Relaxed point defects in Be2CuAlTe4 (I-42m)

Each is one defect in a periodic cell, named by the atoms that it adds and removes. Nearby atoms may have rearranged, and its site needn't be the most stable one. Unless it was free, the lattice is the bulk crystal's, which may come from another functional.

One interstitial H atom (Al6Be12Cu6HTe24, charge +1), loosely relaxed in r2SCAN+rVV10:
49
Lattice="2.907 -8.721 -5.8464 2.907 8.721 -5.8464 8.721 -2.907 5.8464" pbc="T T T"
Be 5.812 -2.918 -8.787
Te 7.209 1.403 -7.504
Te 7.298 -4.327 -7.421
Te 4.341 -1.461 -7.434
Te 10.136 -1.492 -7.434
Te 4.292 4.321 -7.438
Al 5.813 -5.819 -5.877
Cu 2.926 -2.881 -5.86
Cu 8.725 -2.911 -5.866
Al 5.764 -0.044 -5.768
Te 7.285 -7.292 -4.303
Te 4.339 -4.335 -4.311
Te 10.15 -4.336 -4.314
Te 7.309 -1.498 -4.293
Te 13.083 -1.481 -4.333
Te 4.306 1.492 -4.292
Te 10.124 1.47 -4.325
Te 7.265 4.337 -4.317
Te 4.311 7.267 -4.339
Be 5.827 -8.787 -3.007
Be 2.848 -5.771 -2.995
Be 8.744 -5.823 -2.952
Be 5.779 -2.887 -2.944
Be 11.616 -2.901 -2.946
Be 2.891 0.006 -2.914
Be 8.704 0.004 -2.922
Be 5.8 2.897 -2.926
Te 10.216 -7.214 -1.567
Te 7.275 -4.337 -1.593
Te 4.384 -1.416 -1.567
Te 10.193 -1.429 -1.579
Te 1.405 1.427 -1.571
Te 7.223 1.421 -1.575
Te 10.191 4.382 -1.583
H 5.951 -6.271 -1.435
Al 2.882 -2.912 -0.057
Al 8.713 -8.711 -0.046
Cu 5.783 -5.76 -0.021
Al 8.749 -2.87 0.048
Cu 5.807 0.003 -0.011
Cu 11.604 -0.002 -0.016
Al 8.717 2.898 -0.021
Te 10.193 1.428 1.542
Te 10.211 -4.392 1.554
Te 7.226 -1.413 1.553
Be 8.697 -5.809 2.893
Be 5.818 -2.912 2.907
Be 8.717 0.011 2.915
Cu 8.701 -2.912 5.818

One interstitial H atom (Al16Be32Cu16HTe64, charge -1), relaxed in r2SCAN+rVV10:
129
Lattice="11.628 11.628 0 -11.628 11.628 0 0 11.628 11.6928" pbc="T T T"
Al 2.886 2.933 0.035
Al -8.727 8.73 0.005
Cu -5.818 11.649 0
Cu 11.583 11.631 0
Al 8.764 14.443 0.039
Te 4.46 7.278 1.522
Te 1.426 10.211 1.538
Te 7.249 10.19 1.534
Te -1.429 13.053 1.55
Te 7.212 15.997 1.499
Te -1.42 18.867 1.55
Te 1.47 4.496 1.564
Te -1.444 7.252 1.551
Te -4.399 10.211 1.553
Te 4.396 13.04 1.551
Te -7.243 13.067 1.561
Te 10.234 13.05 1.6
Te -4.385 16.017 1.554
Te 1.431 16.008 1.551
Te 4.389 18.865 1.55
Te 1.416 21.843 1.553
Be -2.981 5.828 2.862
Be 2.973 5.906 2.885
Be 0.002 8.734 2.911
Be -8.717 11.631 2.921
Be -2.903 11.624 2.926
Be 2.92 11.612 2.917
Be 8.756 11.622 2.853
Be -5.814 14.543 2.935
Be 0.011 14.521 2.92
Be 5.834 14.52 2.911
Be -2.894 17.437 2.92
Be 2.924 17.423 2.92
Be 0.014 20.341 2.923
Be 5.808 20.347 2.924
Be -5.774 20.357 2.913
Be -11.085 15.231 3.636
Te 1.52 7.364 4.245
Te -1.474 10.148 4.29
Te 4.354 10.136 4.284
Te -4.316 13.115 4.292
Te 1.505 13.105 4.287
Te 7.306 13.072 4.266
Te 4.354 15.947 4.288
Te -7.29 15.975 4.294
Te -1.461 15.957 4.289
Te 9.944 15.97 4.255
Te -4.304 18.927 4.295
Te 1.508 18.916 4.288
Te 7.297 18.942 4.278
Te -1.463 21.778 4.281
Te 4.342 21.778 4.287
Te 1.558 24.729 4.349
H -10.421 16.074 4.569
Al -11.436 17.178 5.584
Al 0.012 11.631 5.844
Al 5.814 11.641 5.836
Cu -2.891 14.542 5.849
Cu 2.915 14.544 5.846
Al -5.804 17.449 5.844
Al 5.827 17.449 5.834
Al 0.014 17.451 5.848
Cu -2.885 20.364 5.848
Cu 2.919 20.357 5.845
Al 0.006 23.278 5.836
Cu -2.824 8.65 5.859
Cu 2.917 8.747 5.852
Al -5.769 11.601 5.851
Cu -2.965 26.125 5.872
Cu 3.011 26.124 5.915
Te 10.297 18.794 7.281
Te 1.484 10.149 7.409
Te -1.473 13.107 7.404
Te 4.327 13.109 7.408
Te -4.323 15.959 7.402
Te 1.484 15.958 7.405
Te 7.281 15.962 7.41
Te -7.304 18.918 7.401
Te -1.48 18.917 7.409
Te 4.338 18.921 7.398
Te 7.347 21.721 7.377
Te -4.337 21.774 7.395
Te 1.479 21.773 7.395
Te -1.48 24.745 7.404
Te 4.407 24.691 7.442
Te 1.538 27.534 7.462
Be -2.822 29.073 8.692
Be -0.004 31.901 8.709
Be -5.769 14.511 8.784
Be 0.007 14.529 8.787
Be 5.809 14.535 8.777
Be -2.892 17.421 8.783
Be 2.917 17.437 8.771
Be -5.814 20.339 8.763
Be 0.012 20.343 8.766
Be 5.854 20.324 8.758
Be 2.931 23.23 8.766
Be 8.744 23.219 8.761
Be -8.724 23.255 8.783
Be -2.903 23.252 8.76
Be 0.028 26.141 8.782
Be 2.92 29.047 8.784
Te 7.305 18.84 10.091
Te -4.379 18.867 10.133
Te 1.439 18.871 10.137
Te -7.226 21.828 10.141
Te -1.413 21.836 10.128
Te 4.422 21.814 10.12
Te 10.242 21.788 10.094
Te -4.379 24.683 10.136
Te 1.454 24.658 10.14
Te 7.271 24.655 10.121
Te -1.396 27.637 10.128
Te 4.415 27.627 10.128
Te 1.448 30.486 10.136
Te 1.43 13.053 10.161
Te -1.422 16 10.158
Te 4.393 16.018 10.153
Cu -5.821 17.452 11.674
Cu -0.013 17.472 11.684
Cu 5.859 17.459 11.661
Al -2.908 20.366 11.685
Al 2.93 20.363 11.686
Al 8.74 20.356 11.665
Cu 0.002 23.268 11.687
Cu 5.832 23.259 11.681
Al -2.896 26.181 11.682
Al 2.925 26.161 11.688
Cu 0.012 29.075 11.689

One interstitial H atom (Al16Be32Cu16HTe64, atomic moments summing to 0.7 μB), relaxed in r2SCAN+rVV10:
129
Lattice="11.628 11.628 0 -11.628 11.628 0 0 11.628 11.6928" pbc="T T T"
Al -2.885 2.918 0.018
Cu -5.804 5.848 0.026
Cu -0.001 5.827 0.01
Al -2.912 8.737 0.011
Al 2.901 8.71 0.02
Cu -5.822 11.645 0.003
Cu -0.026 11.625 0.03
Cu 5.816 11.632 0.009
Al 2.905 14.544 0.016
Te -4.375 16.037 1.506
Te -1.434 18.862 1.529
Te 1.388 21.801 1.497
Te 1.417 4.385 1.561
Te -1.435 7.241 1.562
Te 4.386 7.225 1.561
Te -4.408 10.21 1.562
Te 1.41 10.196 1.565
Te 7.235 10.192 1.555
Te 4.382 13.047 1.559
Te 10.208 13.041 1.56
Te -7.253 13.055 1.559
Te -1.447 13.055 1.568
Te 1.408 16.02 1.559
Te 7.233 16.018 1.56
Te 4.373 18.877 1.566
Be 2.899 5.811 2.926
Be -0.01 8.714 2.935
Be -2.918 11.62 2.936
Be 2.905 11.615 2.926
Be -5.775 14.547 2.882
Be -0.004 14.527 2.927
Be 5.815 14.524 2.925
Be 11.614 14.532 2.921
Be -2.9 17.433 2.905
Be 2.903 17.432 2.924
Be 8.716 17.44 2.929
Be -5.81 20.333 2.926
Be -0.006 20.328 2.902
Be 5.809 20.346 2.933
Be -2.905 23.239 2.922
Be 2.882 23.201 2.871
Te 1.49 7.297 4.292
Te -1.485 10.144 4.298
Te 4.342 10.14 4.29
Te -4.318 13.144 4.274
Te 1.491 13.111 4.289
Te 7.307 13.104 4.288
Te -7.246 15.986 4.262
Te -1.48 15.963 4.29
Te 4.338 15.957 4.289
Te 10.149 15.959 4.29
Te -4.309 18.919 4.286
Te 1.485 18.927 4.284
Te 7.305 18.932 4.293
Te -1.476 21.754 4.285
Te 4.297 21.76 4.268
Te 1.451 24.682 4.25
H -7.354 13.127 4.997
Cu -8.4 14.197 5.703
Cu 2.909 8.729 5.846
Al -0.007 11.642 5.842
Al 5.812 11.637 5.846
Al -6.039 11.85 5.756
Cu 2.905 14.547 5.846
Cu 8.719 14.542 5.844
Al -11.595 17.415 5.842
Al -0.002 17.455 5.843
Al 5.809 17.458 5.84
Cu 2.896 20.354 5.847
Cu -2.907 14.555 5.851
Al -5.795 17.463 5.859
Cu -2.908 20.355 5.852
Cu 8.69 20.386 5.871
Al -0.018 23.241 5.857
Te 7.194 21.863 7.299
Te 1.585 27.469 7.28
Te 1.472 10.146 7.394
Te -1.497 13.112 7.399
Te 4.32 13.11 7.401
Te -4.341 15.955 7.421
Te 1.471 15.962 7.399
Te 7.285 15.96 7.393
Te -7.3 18.925 7.402
Te -1.492 18.923 7.408
Te 4.32 18.928 7.398
Te 10.147 18.909 7.372
Te -4.341 21.771 7.402
Te 1.478 21.771 7.416
Te -1.496 24.731 7.399
Te 4.347 24.715 7.705
Be -8.714 17.387 8.722
Be 11.622 20.329 8.748
Be 5.829 20.382 8.715
Be 8.674 23.233 8.714
Be 0.039 26.144 8.724
Be -0.003 14.525 8.766
Be 5.814 14.528 8.765
Be -2.904 17.434 8.778
Be 2.908 17.435 8.765
Be 8.726 17.436 8.751
Be -5.814 20.342 8.776
Be -0.002 20.335 8.775
Be -8.726 23.245 8.766
Be -2.911 23.244 8.774
Be 2.847 23.197 8.887
Be 5.862 26.21 8.892
Te 1.429 13.052 10.133
Te -1.41 16.02 10.142
Te 4.398 16.02 10.132
Te -4.379 18.868 10.143
Te 1.43 18.86 10.141
Te 7.243 18.885 10.095
Te -7.232 21.832 10.136
Te -1.418 21.828 10.141
Te 10.187 21.831 10.088
Te -4.385 24.679 10.135
Te -1.39 27.639 10.092
Te 1.434 30.46 10.09
Te 4.399 21.801 10.167
Te 1.395 24.682 10.183
Te 7.274 24.674 10.17
Te 4.392 27.681 10.181
Cu -0.029 11.629 11.656
Al 2.91 14.542 11.688
Cu 5.821 17.476 11.663
Al -8.726 20.327 11.658
Al 8.718 20.36 11.665
Al -2.882 26.174 11.663
Cu 0.004 29.073 11.672
